Relaxed structures from a DFT study of vanadium on Mo's site beside a vacancy of Se in free-standing monolayer 2H-MoSe2

They can include metastable forms and reference structures, such as a clean host or a free molecule. Learned potentials proposed many of the starting structures, and made any amorphous part.

A slab (Mo35Se71V, charge +1, net moment 6 μB), relaxed in r2SCAN+rVV10:
107
Lattice="19.822 0 0 -9.911 17.1663 0 0 0 19" pbc="T T F"
Se 3.354 1.882 7.801
Se 16.466 1.882 7.801
Se 1.665 4.85 7.784
Se -1.665 4.85 7.784
Se -8.191 16.161 7.799
Se 8.19 16.161 7.799
Se 6.626 1.909 7.874
Se 9.911 1.909 7.89
Se 13.195 1.909 7.875
Se 4.965 4.779 7.872
Se 8.265 4.771 7.892
Se 11.556 4.771 7.892
Se 14.856 4.779 7.873
Se 6.609 7.632 7.892
Se 9.911 7.629 7.898
Se 13.212 7.632 7.893
Se -3.316 7.651 7.881
Se 0 7.663 7.875
Se 3.315 7.651 7.881
Se -4.953 10.489 7.893
Se -1.651 10.499 7.891
Se 1.65 10.499 7.891
Se 4.953 10.489 7.893
Se 8.258 10.481 7.893
Se 11.563 10.481 7.893
Se -6.584 13.32 7.868
Se -3.292 13.341 7.889
Se 3.291 13.341 7.889
Se 6.583 13.321 7.868
Se 9.911 13.334 7.857
Se 0 13.351 7.893
Se -4.907 16.191 7.858
Se -1.638 16.208 7.887
Se 1.637 16.208 7.887
Se 4.907 16.191 7.858
Se -0.001 1.884 7.963
V 9.911 17.009 9.335
Mo 1.738 2.962 9.393
Mo 18.083 2.962 9.393
Mo 6.618 0.001 9.535
Mo 13.203 0 9.535
Mo 4.951 2.856 9.513
Mo 8.26 2.86 9.548
Mo 11.561 2.86 9.548
Mo 14.87 2.856 9.514
Mo -3.292 5.725 9.519
Mo 0 5.727 9.5
Mo 3.291 5.725 9.518
Mo 6.607 5.722 9.545
Mo 13.214 5.722 9.545
Mo -1.657 8.589 9.542
Mo 1.656 8.589 9.542
Mo 6.606 11.439 9.548
Mo 13.215 11.439 9.549
Mo 9.911 11.451 9.541
Mo -8.244 14.285 9.503
Mo -4.951 14.303 9.534
Mo 4.95 14.303 9.534
Mo 8.244 14.285 9.503
Mo -6.572 17.145 9.488
Mo 6.571 17.145 9.488
Mo 9.911 0.004 9.551
Mo 9.911 5.724 9.555
Mo -4.959 8.587 9.552
Mo 4.958 8.587 9.552
Mo 8.257 8.58 9.555
Mo 11.564 8.58 9.556
Mo -3.301 11.441 9.554
Mo 0 11.447 9.554
Mo 3.301 11.441 9.553
Mo -1.65 14.304 9.551
Mo 1.649 14.305 9.551
Se 3.237 1.903 11.132
Se 16.584 1.903 11.133
Se -8.3 16.276 11.093
Se 8.301 16.276 11.092
Se 6.589 1.911 11.192
Se 9.911 1.911 11.211
Se 13.232 1.91 11.192
Se -1.623 4.732 11.163
Se 1.623 4.732 11.163
Se 4.937 4.759 11.179
Se 8.255 4.766 11.209
Se 11.566 4.766 11.209
Se 14.884 4.759 11.18
Se -3.301 7.617 11.197
Se 0 7.619 11.184
Se 3.3 7.617 11.197
Se 6.604 7.624 11.212
Se 9.911 7.629 11.216
Se 13.218 7.624 11.212
Se -4.956 10.492 11.213
Se -1.65 10.486 11.212
Se 1.65 10.486 11.212
Se 4.956 10.492 11.213
Se 8.263 10.494 11.207
Se 11.558 10.494 11.208
Se -6.613 13.361 11.193
Se -3.308 13.352 11.206
Se 0 13.354 11.213
Se 3.307 13.352 11.206
Se 6.612 13.361 11.193
Se 9.911 13.378 11.175
Se -4.952 16.215 11.182
Se -1.653 16.216 11.207
Se 1.652 16.216 11.207
Se 4.952 16.215 11.182

A slab (Mo35Se71V, charge +1, net moment 2 μB), relaxed in HSE06:
107
Lattice="19.6876 0 0 -9.8438 17.05 0 0 0 19" pbc="T T F"
Se 3.299 1.928 7.837
Se 16.395 1.905 7.834
Se 1.673 4.744 7.838
Se -1.662 4.766 7.818
Se -8.2 16.07 7.784
Se 8.196 16.066 7.816
Se 6.572 1.906 7.886
Se 9.843 1.901 7.901
Se 13.116 1.904 7.884
Se 4.933 4.747 7.9
Se 8.207 4.743 7.908
Se 11.483 4.742 7.908
Se 14.76 4.742 7.896
Se -3.29 7.582 7.898
Se 0.002 7.576 7.893
Se 3.29 7.581 7.896
Se 6.567 7.58 7.909
Se 9.845 7.576 7.912
Se 13.122 7.579 7.907
Se -4.924 10.415 7.904
Se -1.644 10.419 7.897
Se 1.641 10.418 7.898
Se 4.921 10.412 7.902
Se 8.201 10.408 7.904
Se 11.485 10.408 7.904
Se -6.564 13.247 7.885
Se 6.557 13.239 7.883
Se 9.846 13.233 7.873
Se -3.284 13.259 7.893
Se -0.003 13.259 7.896
Se 3.277 13.254 7.892
Se -4.921 16.107 7.875
Se -1.641 16.105 7.891
Se 1.634 16.104 7.892
Se 4.901 16.093 7.864
Se 0.008 1.851 7.952
Mo -1.65 2.916 9.441
V 9.886 16.912 9.377
Mo 3.244 0.033 9.48
Mo 6.556 0.011 9.533
Mo 9.841 0.003 9.546
Mo 13.131 0.009 9.532
Mo 4.922 2.842 9.534
Mo 14.773 2.836 9.528
Mo 1.661 2.883 9.463
Mo 0.001 5.635 9.509
Mo -3.265 5.673 9.54
Mo 3.271 5.682 9.545
Mo -1.644 8.519 9.544
Mo 1.647 8.518 9.545
Mo -3.284 11.368 9.55
Mo -0.002 11.364 9.548
Mo 3.282 11.365 9.55
Mo 9.844 11.365 9.549
Mo -4.935 14.215 9.532
Mo -1.646 14.212 9.543
Mo 1.641 14.209 9.543
Mo 4.925 14.212 9.531
Mo 8.214 14.201 9.513
Mo 11.467 14.212 9.513
Mo 6.564 17.046 9.484
Mo 8.201 2.845 9.552
Mo 11.489 2.841 9.552
Mo 6.565 5.687 9.559
Mo 9.845 5.684 9.563
Mo 13.129 5.685 9.557
Mo 4.922 8.521 9.557
Mo 8.205 8.524 9.563
Mo 11.485 8.523 9.563
Mo 14.764 8.521 9.557
Mo 6.56 11.362 9.551
Mo 13.122 11.367 9.551
Se 3.223 1.907 11.149
Se 16.486 1.9 11.135
Se -8.268 16.185 11.12
Se 8.254 16.171 11.089
Se 6.552 1.893 11.195
Se 9.844 1.893 11.201
Se 13.142 1.893 11.192
Se -1.606 4.695 11.182
Se 1.616 4.695 11.174
Se 4.916 4.731 11.194
Se 8.202 4.734 11.211
Se 11.49 4.732 11.209
Se 14.779 4.724 11.19
Se 0.001 7.542 11.173
Se -3.274 7.566 11.198
Se 3.275 7.571 11.203
Se 6.561 7.578 11.213
Se 9.845 7.577 11.216
Se 13.128 7.576 11.213
Se -4.923 10.424 11.204
Se -1.642 10.414 11.198
Se 1.638 10.414 11.197
Se 4.919 10.421 11.205
Se 8.202 10.424 11.207
Se 11.484 10.424 11.207
Se -6.581 13.283 11.182
Se -3.294 13.273 11.192
Se -0.003 13.264 11.194
Se 3.287 13.268 11.192
Se 6.574 13.275 11.183
Se 9.847 13.275 11.183
Se -4.964 16.13 11.157
Se -1.653 16.108 11.191
Se 1.647 16.108 11.189
Se 4.941 16.116 11.167

A slab (Mo35Se71V, charge +1, net moment 4 μB), relaxed in HSE06:
107
Lattice="19.6876 0 0 -9.8438 17.05 0 0 0 19" pbc="T T F"
Se -1.671 4.775 7.82
Se 1.67 4.774 7.82
Se -8.122 16.055 7.782
Se 8.123 16.056 7.784
Se 3.296 1.904 7.854
Se 6.573 1.905 7.898
Se 9.844 1.901 7.912
Se 13.114 1.905 7.898
Se 16.391 1.904 7.855
Se 4.929 4.746 7.902
Se 8.206 4.742 7.916
Se 11.481 4.741 7.916
Se 14.758 4.747 7.902
Se -3.292 7.585 7.902
Se 0 7.586 7.896
Se 3.291 7.585 7.902
Se 6.566 7.578 7.911
Se 9.843 7.575 7.913
Se 13.121 7.578 7.911
Se -4.917 10.411 7.903
Se -1.64 10.42 7.903
Se 1.64 10.42 7.903
Se 4.917 10.411 7.903
Se 8.199 10.406 7.9
Se 11.488 10.406 7.9
Se -6.545 13.233 7.879
Se 6.545 13.234 7.879
Se 9.844 13.234 7.854
Se -3.271 13.253 7.899
Se 0 13.259 7.905
Se 3.271 13.253 7.899
Se -4.877 16.091 7.87
Se -1.631 16.105 7.905
Se 1.63 16.105 7.905
Se 4.877 16.091 7.87
Se 0 1.861 7.956
V 9.846 16.841 9.314
Mo 6.564 0.007 9.546
Mo 13.123 0.007 9.546
Mo 4.917 2.846 9.539
Mo 14.77 2.846 9.539
Mo -1.641 2.949 9.457
Mo 1.641 2.948 9.457
Mo 0 5.647 9.511
Mo -3.269 5.68 9.548
Mo 3.269 5.68 9.548
Mo -1.645 8.521 9.549
Mo 1.645 8.521 9.549
Mo -6.557 11.36 9.548
Mo 6.557 11.36 9.548
Mo 9.844 11.369 9.538
Mo -4.92 14.211 9.535
Mo 4.92 14.211 9.536
Mo 8.21 14.2 9.494
Mo 11.478 14.2 9.493
Mo -6.531 17.037 9.492
Mo 6.53 17.037 9.493
Mo 9.843 0.006 9.561
Mo 8.201 2.844 9.563
Mo 11.486 2.844 9.563
Mo 6.559 5.687 9.563
Mo 9.843 5.686 9.569
Mo 13.128 5.687 9.563
Mo 4.923 8.523 9.561
Mo 8.204 8.524 9.562
Mo 11.483 8.524 9.562
Mo 14.764 8.523 9.561
Mo -3.281 11.363 9.555
Mo 0 11.364 9.556
Mo 3.281 11.363 9.555
Mo -1.64 14.208 9.555
Mo 1.64 14.208 9.556
Se 3.209 1.897 11.132
Se 16.478 1.898 11.132
Se -8.251 16.165 11.087
Se 8.253 16.167 11.085
Se 6.547 1.897 11.202
Se 9.843 1.897 11.216
Se 13.14 1.897 11.203
Se -1.609 4.715 11.197
Se 1.608 4.714 11.196
Se 4.91 4.731 11.2
Se 8.199 4.738 11.216
Se 11.488 4.738 11.217
Se 14.777 4.732 11.2
Se 0 7.55 11.178
Se -3.277 7.572 11.204
Se 3.277 7.572 11.204
Se 6.562 7.581 11.216
Se 9.844 7.582 11.218
Se 13.125 7.581 11.216
Se -4.923 10.422 11.209
Se -1.64 10.414 11.205
Se 1.64 10.414 11.205
Se 4.923 10.422 11.209
Se 8.206 10.429 11.202
Se 11.481 10.429 11.201
Se -6.582 13.276 11.176
Se -3.289 13.264 11.2
Se 0 13.26 11.207
Se 3.289 13.264 11.2
Se 6.582 13.277 11.176
Se 9.844 13.284 11.165
Se -4.928 16.107 11.182
Se -1.645 16.106 11.205
Se 1.644 16.106 11.205
Se 4.928 16.107 11.183

A slab (Mo35Se71V, charge +1, net moment 6 μB), relaxed in HSE06:
107
Lattice="19.6876 0 0 -9.8438 17.05 0 0 0 19" pbc="T T F"
Se 3.336 1.868 7.817
Se 16.352 1.868 7.817
Se -1.661 4.82 7.788
Se 1.661 4.82 7.788
Se -8.12 16.048 7.821
Se 8.12 16.048 7.821
Se 0 1.888 7.926
Se 6.586 1.897 7.886
Se 9.844 1.897 7.9
Se 13.102 1.897 7.886
Se 4.934 4.748 7.881
Se 8.209 4.74 7.904
Se 11.478 4.74 7.903
Se 14.753 4.748 7.881
Se -3.292 7.599 7.893
Se 0 7.607 7.888
Se 3.292 7.599 7.893
Se 6.566 7.581 7.903
Se 9.844 7.578 7.912
Se 13.121 7.581 7.903
Se -4.919 10.415 7.909
Se -1.639 10.427 7.903
Se 1.639 10.427 7.903
Se 4.919 10.415 7.909
Se 8.201 10.41 7.905
Se 11.486 10.411 7.905
Se -6.525 13.224 7.871
Se 6.524 13.224 7.871
Se -3.266 13.252 7.905
Se 0 13.259 7.907
Se 3.265 13.252 7.905
Se 9.844 13.251 7.89
Se -4.867 16.08 7.868
Se -1.625 16.1 7.899
Se 1.625 16.1 7.899
Se 4.866 16.08 7.868
Mo 1.708 2.949 9.389
Mo 17.979 2.949 9.389
V 9.844 16.918 9.353
Mo 6.573 0 9.541
Mo 13.114 0 9.541
Mo 4.924 2.842 9.515
Mo 14.763 2.842 9.515
Mo -3.274 5.686 9.521
Mo 0 5.677 9.501
Mo 3.273 5.686 9.521
Mo 6.562 5.685 9.549
Mo 13.126 5.685 9.549
Mo -1.645 8.53 9.546
Mo 1.645 8.53 9.546
Mo 9.844 11.363 9.55
Mo -8.145 14.174 9.514
Mo -4.917 14.206 9.542
Mo 4.917 14.206 9.542
Mo 8.145 14.174 9.514
Mo -6.506 17.028 9.498
Mo 6.505 17.028 9.498
Mo 9.844 0.006 9.556
Mo 8.207 2.842 9.552
Mo 11.481 2.842 9.551
Mo 9.844 5.684 9.559
Mo 4.926 8.523 9.557
Mo 8.2 8.524 9.561
Mo 11.488 8.524 9.561
Mo 14.761 8.523 9.557
Mo -6.562 11.367 9.556
Mo -3.277 11.363 9.56
Mo 0 11.367 9.56
Mo 3.277 11.363 9.56
Mo 6.562 11.367 9.556
Mo -1.636 14.21 9.558
Mo 1.635 14.21 9.558
Se 3.219 1.898 11.122
Se 16.468 1.898 11.122
Se -8.226 16.157 11.095
Se 8.226 16.157 11.095
Se 6.548 1.901 11.188
Se 9.844 1.899 11.208
Se 13.139 1.901 11.188
Se -1.615 4.698 11.16
Se 1.615 4.698 11.16
Se 4.905 4.728 11.177
Se 8.199 4.735 11.206
Se 11.489 4.735 11.205
Se 14.783 4.728 11.176
Se -3.277 7.563 11.194
Se 0 7.558 11.177
Se 3.276 7.563 11.194
Se 6.56 7.571 11.211
Se 9.844 7.576 11.212
Se 13.127 7.571 11.211
Se -4.921 10.416 11.209
Se -1.639 10.413 11.21
Se 1.638 10.413 11.21
Se 4.921 10.416 11.209
Se 8.205 10.421 11.209
Se 11.482 10.421 11.209
Se -6.551 13.262 11.208
Se -3.28 13.262 11.205
Se 0 13.262 11.212
Se 3.28 13.262 11.205
Se 6.55 13.262 11.208
Se 9.844 13.29 11.161
Se -4.908 16.104 11.189
Se -1.639 16.109 11.206
Se 1.639 16.109 11.206
Se 4.908 16.104 11.189

A slab (Mo35Se71V, charge +1), relaxed in HSE06:
107
Lattice="19.6876 0 0 -9.8438 17.05 0 0 0 19" pbc="T T F"
Se 3.317 1.919 7.826
Se 16.371 1.918 7.826
Se -1.683 4.772 7.835
Se 1.684 4.771 7.836
Se -8.177 16.037 7.789
Se 8.177 16.037 7.789
Se 6.578 1.907 7.879
Se 9.844 1.901 7.894
Se 13.111 1.906 7.879
Se 8.208 4.746 7.901
Se 11.48 4.746 7.901
Se 4.935 4.753 7.9
Se 14.753 4.753 7.899
Se -3.292 7.591 7.895
Se 0 7.572 7.9
Se 3.293 7.591 7.895
Se 6.568 7.582 7.904
Se 9.844 7.579 7.908
Se 13.121 7.582 7.904
Se -4.92 10.413 7.899
Se -1.64 10.417 7.896
Se 1.641 10.417 7.896
Se 4.92 10.413 7.9
Se 8.202 10.407 7.898
Se 11.486 10.407 7.898
Se -6.547 13.229 7.872
Se 6.548 13.229 7.872
Se 9.844 13.229 7.877
Se -3.277 13.256 7.887
Se 0 13.259 7.893
Se 3.278 13.255 7.887
Se -4.911 16.101 7.871
Se -1.636 16.104 7.885
Se 1.637 16.104 7.885
Se 4.912 16.1 7.871
Se 0 1.84 8.13
V 9.844 16.82 9.374
Mo 3.259 0.024 9.477
Mo 6.562 0.011 9.527
Mo 9.844 0.003 9.54
Mo 13.126 0.01 9.527
Mo 16.428 0.023 9.476
Mo 4.929 2.841 9.529
Mo 8.203 2.847 9.546
Mo 11.485 2.846 9.546
Mo 14.76 2.84 9.528
Mo 1.717 2.927 9.466
Mo 17.972 2.928 9.465
Mo 0 5.636 9.521
Mo -3.277 5.697 9.548
Mo 3.277 5.698 9.548
Mo -1.647 8.521 9.546
Mo 1.648 8.521 9.546
Mo -6.561 11.361 9.546
Mo -3.28 11.367 9.547
Mo 0 11.364 9.546
Mo 3.28 11.367 9.547
Mo 6.561 11.361 9.547
Mo 9.844 11.357 9.543
Mo -8.187 14.193 9.507
Mo -4.928 14.205 9.527
Mo -1.643 14.212 9.539
Mo 1.644 14.212 9.539
Mo 4.929 14.205 9.527
Mo 8.188 14.193 9.507
Mo 6.569 5.691 9.555
Mo 9.844 5.685 9.557
Mo 13.12 5.691 9.554
Mo 4.925 8.525 9.556
Mo 8.203 8.525 9.558
Mo 11.485 8.525 9.558
Mo 14.763 8.525 9.555
Se -8.244 16.144 11.107
Se 8.244 16.144 11.107
Se 3.243 1.904 11.152
Se 6.559 1.893 11.189
Se 9.844 1.894 11.195
Se 13.129 1.893 11.188
Se 16.445 1.904 11.151
Se -1.633 4.719 11.189
Se 1.634 4.719 11.189
Se 4.923 4.733 11.189
Se 8.204 4.735 11.206
Se 11.484 4.735 11.206
Se 14.765 4.733 11.188
Se 0 7.547 11.176
Se -3.282 7.583 11.205
Se 3.282 7.583 11.206
Se 6.564 7.58 11.211
Se 9.844 7.579 11.21
Se 13.124 7.58 11.211
Se -4.92 10.425 11.202
Se -1.639 10.418 11.198
Se 1.639 10.418 11.198
Se 4.921 10.425 11.202
Se 8.204 10.424 11.203
Se 11.484 10.424 11.203
Se -6.566 13.267 11.184
Se -3.288 13.271 11.188
Se 0 13.266 11.19
Se 3.288 13.271 11.189
Se 6.567 13.267 11.184
Se 9.844 13.274 11.165
Se -4.953 16.124 11.15
Se -1.648 16.108 11.186
Se 1.649 16.108 11.186
Se 4.953 16.124 11.15

A slab (Mo35Se71V, net moment 3 μB), relaxed in HSE06:
107
Lattice="19.6876 0 0 -9.8438 17.05 0 0 0 19" pbc="T T F"
Se 3.304 1.918 7.849
Se 16.38 1.884 7.841
Se 1.673 4.742 7.848
Se -1.658 4.797 7.8
Se -8.153 16.054 7.777
Se 8.139 16.063 7.812
Se 0.001 1.848 7.939
Se 6.572 1.904 7.903
Se 9.842 1.899 7.917
Se 13.112 1.899 7.898
Se 4.933 4.746 7.911
Se 8.207 4.742 7.922
Se 11.483 4.74 7.92
Se 14.76 4.745 7.899
Se -3.289 7.593 7.903
Se 0.006 7.587 7.898
Se 3.289 7.579 7.908
Se 6.567 7.579 7.921
Se 9.845 7.577 7.923
Se 13.124 7.581 7.916
Se -4.919 10.418 7.913
Se -1.641 10.423 7.908
Se 1.64 10.419 7.909
Se 4.917 10.409 7.912
Se 8.202 10.41 7.912
Se 11.49 10.411 7.912
Se -6.549 13.242 7.889
Se 3.269 13.25 7.905
Se 6.546 13.234 7.885
Se 9.85 13.24 7.874
Se -3.277 13.258 7.906
Se -0.003 13.259 7.911
Se -4.902 16.101 7.883
Se -1.637 16.103 7.908
Se 1.627 16.101 7.909
Se 4.877 16.082 7.873
V 9.9 16.884 9.343
Mo -1.651 2.952 9.418
Mo 3.276 0.028 9.488
Mo 6.562 0.005 9.549
Mo 13.121 0.001 9.547
Mo 4.92 2.845 9.545
Mo 14.773 2.841 9.53
Mo 1.645 2.873 9.462
Mo -3.264 5.682 9.537
Mo 0.002 5.651 9.511
Mo -8.2 14.21 9.509
Mo -4.927 14.211 9.543
Mo 4.915 14.205 9.541
Mo 8.204 14.196 9.505
Mo 6.53 17.026 9.494
Mo 9.84 0.002 9.564
Mo 8.201 2.845 9.567
Mo 11.488 2.841 9.565
Mo 3.271 5.68 9.554
Mo 6.564 5.687 9.57
Mo 9.846 5.685 9.574
Mo 13.132 5.686 9.563
Mo -4.921 8.526 9.565
Mo -1.641 8.523 9.551
Mo 1.646 8.521 9.554
Mo 4.92 8.52 9.568
Mo 8.205 8.526 9.571
Mo 11.487 8.525 9.57
Mo -6.559 11.367 9.559
Mo -3.28 11.367 9.562
Mo -0.001 11.363 9.561
Mo 3.279 11.362 9.562
Mo 6.557 11.361 9.556
Mo 9.847 11.368 9.551
Mo -1.643 14.21 9.56
Mo 1.637 14.206 9.56
Se 16.493 1.893 11.122
Se -8.261 16.183 11.118
Se 8.255 16.164 11.081
Se 3.219 1.901 11.152
Se 6.548 1.893 11.206
Se 9.845 1.895 11.216
Se 13.148 1.895 11.2
Se -1.603 4.702 11.184
Se 1.608 4.689 11.174
Se 4.912 4.73 11.205
Se 8.202 4.736 11.222
Se 11.494 4.735 11.218
Se 14.789 4.726 11.191
Se 0.002 7.546 11.18
Se -3.272 7.565 11.202
Se 3.274 7.567 11.211
Se 6.562 7.58 11.222
Se 9.846 7.581 11.223
Se 13.131 7.577 11.219
Se -4.921 10.424 11.214
Se -1.64 10.412 11.209
Se 1.638 10.412 11.21
Se 4.921 10.42 11.214
Se 8.206 10.431 11.21
Se 11.484 10.43 11.211
Se -6.579 13.284 11.19
Se -3.292 13.269 11.205
Se -0.003 13.26 11.21
Se 3.285 13.262 11.205
Se 6.577 13.276 11.186
Se 9.848 13.289 11.173
Se -4.955 16.125 11.171
Se -1.651 16.106 11.209
Se 1.643 16.104 11.207
Se 4.926 16.102 11.184

A slab (Mo35Se71V, net moment 5 μB), relaxed in HSE06:
107
Lattice="19.6876 0 0 -9.8438 17.05 0 0 0 19" pbc="T T F"
Se 3.334 1.869 7.814
Se 16.354 1.87 7.813
Se -1.659 4.82 7.79
Se 1.659 4.82 7.79
Se -8.129 16.054 7.796
Se 8.129 16.054 7.796
Se 0 1.876 7.938
Se 6.585 1.894 7.884
Se 9.844 1.894 7.902
Se 13.102 1.894 7.884
Se 4.932 4.746 7.883
Se 8.208 4.738 7.904
Se 11.479 4.738 7.903
Se 14.755 4.746 7.883
Se -3.292 7.601 7.891
Se 0 7.606 7.888
Se 3.291 7.601 7.89
Se 6.566 7.582 7.904
Se 9.844 7.577 7.909
Se 13.121 7.582 7.904
Se -4.918 10.417 7.905
Se -1.64 10.428 7.904
Se 1.639 10.428 7.904
Se 4.918 10.417 7.905
Se 8.199 10.41 7.903
Se 11.488 10.41 7.903
Se -6.545 13.235 7.883
Se 6.545 13.235 7.883
Se 9.843 13.236 7.864
Se -3.269 13.25 7.901
Se 0 13.258 7.908
Se 3.268 13.25 7.901
Se -4.873 16.078 7.868
Se -1.628 16.097 7.901
Se 1.628 16.097 7.901
Se 4.873 16.078 7.868
V 9.843 16.885 9.326
Mo 1.712 2.941 9.391
Mo 17.977 2.941 9.391
Mo 6.57 0.001 9.54
Mo 13.117 0.001 9.539
Mo 4.925 2.834 9.514
Mo 14.763 2.834 9.513
Mo -3.273 5.691 9.519
Mo -0.001 5.678 9.5
Mo 3.272 5.691 9.519
Mo 6.561 5.684 9.547
Mo 13.126 5.684 9.547
Mo -1.645 8.531 9.545
Mo 1.645 8.53 9.545
Mo 9.844 11.367 9.543
Mo -4.914 14.205 9.538
Mo 4.914 14.204 9.538
Mo 8.206 14.197 9.501
Mo 11.481 14.196 9.501
Mo -6.522 17.025 9.49
Mo 6.523 17.026 9.49
Mo 9.844 0.001 9.555
Mo 8.204 2.84 9.551
Mo 11.483 2.84 9.55
Mo 9.844 5.683 9.557
Mo -4.924 8.526 9.555
Mo 4.923 8.526 9.555
Mo 8.203 8.523 9.558
Mo 11.484 8.523 9.558
Mo -6.558 11.361 9.552
Mo -3.28 11.365 9.558
Mo 0 11.366 9.559
Mo 3.279 11.364 9.558
Mo 6.557 11.361 9.551
Mo -1.639 14.206 9.557
Mo 1.638 14.206 9.557
Se 3.219 1.892 11.12
Se 16.468 1.892 11.121
Se -8.247 16.17 11.088
Se 8.247 16.17 11.088
Se 6.547 1.898 11.188
Se 9.844 1.897 11.205
Se 13.141 1.898 11.188
Se -1.617 4.699 11.156
Se 1.617 4.699 11.156
Se 4.903 4.725 11.171
Se 8.197 4.735 11.203
Se 11.49 4.735 11.202
Se 14.784 4.725 11.171
Se -3.277 7.565 11.192
Se 0 7.558 11.175
Se 3.277 7.565 11.193
Se 6.56 7.573 11.206
Se 9.844 7.577 11.21
Se 13.127 7.573 11.206
Se -4.923 10.419 11.208
Se -1.641 10.413 11.207
Se 1.64 10.413 11.207
Se 4.922 10.419 11.208
Se 8.205 10.425 11.201
Se 11.482 10.425 11.202
Se -6.578 13.275 11.182
Se -3.286 13.262 11.204
Se 0 13.261 11.21
Se 3.285 13.262 11.204
Se 6.578 13.275 11.181
Se 9.843 13.283 11.169
Se -4.92 16.102 11.181
Se -1.643 16.106 11.203
Se 1.643 16.106 11.203
Se 4.921 16.103 11.179

A slab (Mo35Se71V, net moment 1 μB), relaxed in HSE06:
107
Lattice="19.6876 0 0 -9.8438 17.05 0 0 0 19" pbc="T T F"
Se 3.294 1.922 7.815
Se 16.393 1.921 7.815
Se -1.665 4.733 7.82
Se 1.666 4.733 7.82
Se -8.216 16.075 7.801
Se 8.216 16.075 7.801
Se 0 1.839 7.906
Se 6.568 1.903 7.874
Se 9.844 1.9 7.889
Se 13.12 1.903 7.874
Se 4.929 4.744 7.883
Se 8.205 4.742 7.895
Se 11.482 4.742 7.895
Se 14.758 4.744 7.883
Se -3.288 7.577 7.881
Se 0 7.57 7.873
Se 3.288 7.577 7.881
Se 6.566 7.58 7.895
Se 9.844 7.579 7.901
Se 13.122 7.58 7.895
Se -4.923 10.414 7.889
Se -1.642 10.415 7.881
Se 1.642 10.415 7.881
Se 4.923 10.414 7.889
Se 8.203 10.414 7.892
Se 11.485 10.414 7.892
Se -6.559 13.247 7.866
Se 6.559 13.247 7.866
Se 9.844 13.246 7.871
Se -3.281 13.257 7.877
Se 0 13.258 7.88
Se 3.281 13.257 7.877
Se -4.921 16.103 7.857
Se -1.639 16.104 7.875
Se 1.639 16.104 7.876
Se 4.921 16.103 7.857
Mo -1.641 2.857 9.434
Mo 1.642 2.856 9.434
V 9.844 16.962 9.379
Mo 3.253 0.035 9.464
Mo 6.556 0.006 9.517
Mo 9.844 0 9.53
Mo 13.131 0.005 9.517
Mo 16.434 0.035 9.464
Mo 4.912 2.841 9.516
Mo 8.198 2.843 9.538
Mo 11.489 2.843 9.538
Mo 14.776 2.841 9.516
Mo 0 5.633 9.489
Mo -3.268 5.674 9.524
Mo 3.268 5.675 9.524
Mo 6.561 5.685 9.543
Mo 9.844 5.683 9.549
Mo 13.127 5.686 9.543
Mo -4.919 8.52 9.541
Mo -1.643 8.514 9.526
Mo 1.643 8.514 9.526
Mo 4.919 8.52 9.541
Mo 8.201 8.526 9.549
Mo 11.486 8.526 9.549
Mo -6.562 11.369 9.536
Mo -3.28 11.365 9.533
Mo 0 11.361 9.53
Mo 3.28 11.365 9.532
Mo 6.562 11.369 9.536
Mo 9.844 11.367 9.536
Mo -8.198 14.21 9.502
Mo -4.932 14.21 9.515
Mo -1.644 14.21 9.526
Mo 1.644 14.21 9.526
Mo 4.932 14.21 9.515
Mo 8.198 14.21 9.502
Se 3.208 1.899 11.132
Se 16.479 1.9 11.131
Se -1.606 4.675 11.147
Se 1.606 4.674 11.146
Se -4.965 16.127 11.139
Se 4.964 16.127 11.139
Se -8.268 16.182 11.087
Se 8.268 16.182 11.087
Se 6.544 1.89 11.175
Se 9.844 1.891 11.184
Se 13.143 1.89 11.175
Se 4.908 4.727 11.177
Se 8.199 4.732 11.195
Se 11.489 4.732 11.195
Se 14.779 4.727 11.177
Se 0 7.534 11.153
Se -3.27 7.562 11.182
Se 3.27 7.563 11.182
Se 6.557 7.578 11.197
Se 9.844 7.58 11.199
Se 13.13 7.578 11.197
Se -4.919 10.422 11.186
Se -1.638 10.41 11.179
Se 1.638 10.41 11.179
Se 4.919 10.422 11.186
Se 8.202 10.429 11.192
Se 11.485 10.429 11.192
Se -6.572 13.281 11.173
Se -3.29 13.27 11.173
Se 0 13.262 11.175
Se 3.29 13.27 11.173
Se 6.572 13.281 11.173
Se 9.844 13.286 11.162
Se -1.652 16.106 11.174
Se 1.651 16.106 11.174
